Relaxed crystal structures

AgAl2SbTe2 (I-4m2), relaxed in r2SCAN+rVV10:
{"group": "I-4m2", "cell": {"a": 4.324, "c": 19.218}, "sites": [["Ag", "2a", 0, 0, 0], ["Te", "4f", 0, 0.5, 0.0897], ["Al", "4e", 0, 0, 0.3301], ["Sb", "2d", 0, 0.5, 0.75]]}

Zn3AlSbTe3 (R3m), relaxed in r2SCAN+rVV10:
{"group": "R3m", "cell": {"a": 8.643, "c": 10.565}, "sites": [["Al", "3a", 0, 0, 0.003], ["Sb", "3a", 0, 0, 0.2495], ["Zn", "9b", 0.4953, 0.5047, -0.0061], ["Te", "9b", 0.5001, 0.4999, 0.2464]]}

Zn2AlSbTe2 (Imm2), relaxed in r2SCAN+rVV10:
{"group": "Imm2", "cell": {"a": 4.324, "b": 12.969, "c": 6.099}, "sites": [["Al", "2a", 0, 0, 0.006], ["Zn", "4d", 0, 0.3383, -0.0008], ["Sb", "2b", 0, 0.5, 0.7509], ["Te", "4d", 0, 0.1678, 0.7548]]}

ZnAlSbTe (Cm), relaxed in r2SCAN:
{"group": "Cm", "cell": {"a": 14.414, "b": 4.353, "c": 7.528, "beta": 100.01}, "sites": [["Zn", "2a", 0, 0, 0], ["Zn", "2a", 0.2466, 0, 0.7543], ["Al", "2a", 0.5002, 0, 0.5179], ["Al", "2a", 0.7531, 0, 0.2641], ["Sb", "2a", 0.0635, 0, 0.6987], ["Sb", "2a", 0.3128, 0, 0.4492], ["Te", "2a", 0.5628, 0, 0.1983], ["Te", "2a", 0.8121, 0, 0.9495]]}

Zn3Al2Sb2Te3 (P1), relaxed in r2SCAN+rVV10:
{"group": "P1", "cell": {"a": 7.508, "b": 7.483, "c": 6.122, "alpha": 65.84, "beta": 65.91, "gamma": 80.64}, "sites": [["Zn", "1a", 0, 0, 0], ["Al", "1a", 0.6108, 0.2074, 0.6005], ["Zn", "1a", 0.1993, 0.4249, 0.191], ["Zn", "1a", 0.8116, 0.6266, 0.7886], ["Al", "1a", 0.4051, 0.8142, 0.414], ["Te", "1a", 0.3049, 0.1139, 0.0503], ["Te", "1a", 0.9049, 0.3152, 0.652], ["Te", "1a", 0.5054, 0.5119, 0.2542], ["Sb", "1a", 0.1033, 0.7114, 0.8487], ["Sb", "1a", 0.71, 0.9153, 0.4445]]}
